Relaxed structures: P42/nmc HgI2(001) on F-43m GaAs(110)

6 cells of HgI2(001) on 5 of GaAs(110), with [120] along [1-11]; the film is strained by +1.5% and −4.3% in the plane and +2.1% along its normal. The learned potential PET-MAD placed the film on the substrate, for up to three pairs of terminations. DFT then relaxed up to 6 Å on each side of the interface, with the rest of the substrate held and the rest of the film rigid, and the same atoms of each slab alone.

The interface (60 As, 60 Ga, 24 Hg and 48 I atoms), relaxed in r2SCAN+rVV10:
192
Lattice="-7.9899 5.6497 0 -3.9949 -11.2994 0 0 0 61.44" pbc="T T F"
As -4.003 -10.071 6.571
As -7.998 -4.421 6.571
As -4.003 -4.421 6.571
As -7.998 1.229 6.571
As -4.003 1.229 6.571
Ga -6 -8.879 7.24
Ga -9.995 -3.229 7.24
Ga -6 -3.229 7.24
Ga -2.005 -3.229 7.24
Ga -6 2.421 7.24
Ga -3.996 -11.285 8.724
Ga -7.991 -5.635 8.724
Ga -3.996 -5.635 8.724
Ga -7.991 0.015 8.724
Ga -3.996 0.015 8.724
As -9.99 -7.053 8.824
As -5.995 -7.053 8.824
As -9.99 -1.403 8.824
As -5.995 -1.403 8.824
As -2 -1.403 8.824
As -3.996 -9.912 10.79
Ga -5.992 -8.489 10.822
As -7.991 -4.263 10.79
As -3.996 -4.263 10.79
Ga -9.988 -2.839 10.822
Ga -5.992 -2.839 10.822
Ga -1.998 -2.839 10.822
As -7.991 1.387 10.79
As -3.996 1.387 10.79
Ga -5.993 2.811 10.822
As -5.992 -7.062 12.803
Ga -7.99 -5.65 12.803
Ga -3.995 -5.65 12.803
As -9.987 -1.412 12.803
As -5.992 -1.412 12.803
As -1.998 -1.412 12.803
Ga -7.99 0 12.803
Ga -3.995 0 12.803
Ga 0 0 12.803
As -5.992 4.237 12.803
As -3.995 -9.887 14.801
Ga -5.992 -8.475 14.801
As -7.99 -4.237 14.801
As -3.995 -4.237 14.801
Ga -9.987 -2.825 14.801
Ga -5.992 -2.825 14.801
Ga -1.998 -2.825 14.801
As -7.99 1.412 14.801
As -3.995 1.412 14.801
Ga -5.992 2.825 14.801
As -5.992 -7.062 16.798
Ga -7.99 -5.65 16.798
Ga -3.995 -5.65 16.798
As -9.987 -1.412 16.798
As -5.992 -1.412 16.798
As -1.998 -1.412 16.798
Ga -7.99 0 16.798
Ga -3.995 0 16.798
Ga 0 0 16.798
As -5.992 4.237 16.798
As -3.995 -9.887 18.796
Ga -5.992 -8.475 18.796
As -7.99 -4.237 18.796
As -3.995 -4.237 18.796
Ga -9.987 -2.825 18.796
Ga -5.992 -2.825 18.796
Ga -1.998 -2.825 18.796
As -7.99 1.412 18.796
As -3.995 1.412 18.796
Ga -5.992 2.825 18.796
As -5.992 -7.062 20.793
Ga -7.99 -5.65 20.793
Ga -3.995 -5.65 20.793
As -9.987 -1.412 20.793
As -5.992 -1.412 20.793
As -1.998 -1.412 20.793
Ga -7.99 0 20.793
Ga -3.995 0 20.793
Ga 0 0 20.793
As -5.992 4.237 20.793
As -3.995 -9.887 22.791
Ga -5.992 -8.475 22.791
As -7.99 -4.237 22.791
As -3.995 -4.237 22.791
Ga -9.987 -2.825 22.791
Ga -5.992 -2.825 22.791
Ga -1.998 -2.825 22.791
As -7.99 1.412 22.791
As -3.995 1.412 22.791
Ga -5.992 2.825 22.791
As -5.99 -7.085 24.803
Ga -7.992 -5.669 24.766
Ga -3.994 -5.66 24.77
As -9.988 -1.433 24.805
As -5.996 -1.424 24.799
As -1.998 -1.43 24.811
Ga -7.994 -0.004 24.776
Ga -3.996 -0.007 24.776
As -5.992 4.209 24.815
Ga -7.988 5.635 24.774
As -3.994 -9.895 26.785
As -7.995 -4.232 26.761
As -4 -4.208 26.76
Ga -6.01 -2.805 26.844
As -7.993 1.431 26.784
As -3.995 1.416 26.789
Ga -5.984 -8.465 26.855
Ga -9.993 -2.811 26.858
Ga -2.001 -2.794 26.877
Ga -5.989 2.848 26.888
Ga -3.99 -6.033 28.328
Ga -8.01 -0.409 28.346
Ga -7.973 -6.043 28.355
Ga -4.005 -0.415 28.373
Ga -7.996 5.25 28.404
As -5.968 -7.241 28.992
As -10.007 -1.598 29
As -6.021 -1.612 28.999
As -5.973 4.072 29.041
As -2.007 -1.608 29.05
I -4.521 -10.436 32.121
I -3.442 -5.288 32.165
I -8.426 -3.017 32.193
I -7.401 2.209 32.167
I -7.449 -7.195 32.296
I -4.475 -1.077 32.291
Hg -1.558 -4.26 33.922
Hg -10.416 -3.739 33.936
Hg -5.553 -6.167 34.008
Hg -6.463 -1.841 34.038
Hg -2.413 0.077 33.987
Hg -5.59 3.193 34.026
I -4.029 -7.893 35.7
I -10.028 -5.932 35.741
I -1.94 -2.15 35.73
I -8.104 -0.33 35.723
I -5.937 -4.042 35.788
I -4.039 1.539 35.766
I -7 -6.918 38.544
I -3.005 -5.034 38.544
I -8.997 -3.151 38.544
I -5.002 -1.268 38.544
I -1.007 0.615 38.544
I -7 2.499 38.544
Hg -5.996 -8.795 40.39
Hg -7.994 -5.028 40.39
Hg -3.999 -3.145 40.39
Hg -9.991 -1.262 40.39
Hg -5.996 0.621 40.39
Hg -7.994 4.388 40.39
I -3.998 -7.864 42.15
I -9.99 -5.981 42.15
I -5.995 -4.098 42.15
I -2 -2.214 42.15
I -7.993 -0.331 42.15
I -3.998 1.552 42.15
I -6.986 -6.913 44.967
I -2.991 -5.03 44.967
I -8.984 -3.147 44.967
I -4.989 -1.263 44.967
I -0.994 0.62 44.967
I -6.986 2.503 44.967
Hg -4.992 -5.963 46.728
Hg -10.984 -4.079 46.728
Hg -6.989 -2.196 46.728
Hg -2.994 -0.313 46.728
Hg -8.986 1.57 46.728
Hg -4.992 3.454 46.728
I -3.999 -7.852 48.574
I -9.991 -5.969 48.574
I -5.996 -4.085 48.574
I -2.001 -2.202 48.574
I -7.994 -0.319 48.574
I -3.999 1.564 48.574
I -6.988 -6.907 51.313
I -2.993 -5.024 51.313
I -8.986 -3.141 51.313
I -4.991 -1.257 51.313
I -0.996 0.626 51.313
I -6.988 2.509 51.313
Hg -5.985 -8.785 53.153
Hg -7.983 -5.018 53.153
Hg -3.988 -3.135 53.153
Hg -9.98 -1.252 53.153
Hg -5.985 0.631 53.153
Hg -7.983 4.398 53.153
I -3.984 -7.851 54.909
I -9.976 -5.968 54.909
I -5.981 -4.085 54.909
I -1.987 -2.201 54.909
I -7.979 -0.318 54.909
I -3.984 1.565 54.909

The strained slab of P42/nmc HgI2(001) alone (24 Hg and 48 I atoms), relaxed in r2SCAN+rVV10:
72
Lattice="-7.9899 5.6497 0 -3.9949 -11.2994 0 0 0 35.84" pbc="T T F"
I -4.618 -10.574 6.582
I -7.309 -7.191 6.58
I -3.316 -5.304 6.579
I -8.608 -3.049 6.585
I -4.616 -1.161 6.587
I -7.307 2.223 6.579
Hg -5.485 -6.113 8.347
Hg -9.481 1.423 8.346
Hg -5.486 3.303 8.346
Hg -10.579 -3.762 8.362
Hg -6.587 -1.875 8.364
Hg -2.588 0.009 8.362
I -4.086 -7.87 10.146
I -1.976 -2.155 10.15
I -8.086 -0.331 10.145
I -4.085 1.551 10.146
I -9.969 -5.925 10.151
I -5.971 -4.039 10.15
I -7.016 -6.92 12.896
I -3.021 -5.037 12.896
I -9.013 -3.154 12.896
I -5.019 -1.27 12.896
I -1.024 0.613 12.896
I -7.016 2.496 12.896
Hg -6.013 -8.797 14.742
Hg -8.01 -5.031 14.742
Hg -4.015 -3.148 14.742
Hg -10.008 -1.265 14.742
Hg -6.013 0.619 14.742
Hg -8.01 4.385 14.742
I -4.014 -7.867 16.503
I -10.006 -5.983 16.503
I -6.011 -4.1 16.503
I -2.016 -2.217 16.503
I -8.009 -0.334 16.503
I -4.014 1.55 16.503
I -7.002 -6.916 19.319
I -3.007 -5.032 19.319
I -9 -3.149 19.319
I -5.005 -1.266 19.319
I -1.01 0.617 19.319
I -7.003 2.5 19.319
Hg -5.008 -5.965 21.08
Hg -11 -4.082 21.08
Hg -7.005 -2.199 21.08
Hg -3.01 -0.316 21.08
Hg -9.003 1.568 21.08
Hg -5.008 3.451 21.08
I -4.015 -7.854 22.927
I -10.007 -5.971 22.927
I -6.013 -4.088 22.927
I -2.018 -2.205 22.927
I -8.01 -0.321 22.927
I -4.015 1.562 22.927
I -7.004 -6.91 25.665
I -3.009 -5.027 25.665
I -9.002 -3.143 25.665
I -5.007 -1.26 25.665
I -1.012 0.623 25.665
I -7.004 2.506 25.665
Hg -6.001 -8.787 27.505
Hg -7.999 -5.021 27.505
Hg -4.004 -3.138 27.505
Hg -9.996 -1.254 27.505
Hg -6.001 0.629 27.505
Hg -7.999 4.395 27.505
I -4 -7.854 29.261
I -9.993 -5.971 29.261
I -5.998 -4.087 29.261
I -2.003 -2.204 29.261
I -7.995 -0.321 29.261
I -4 1.562 29.261
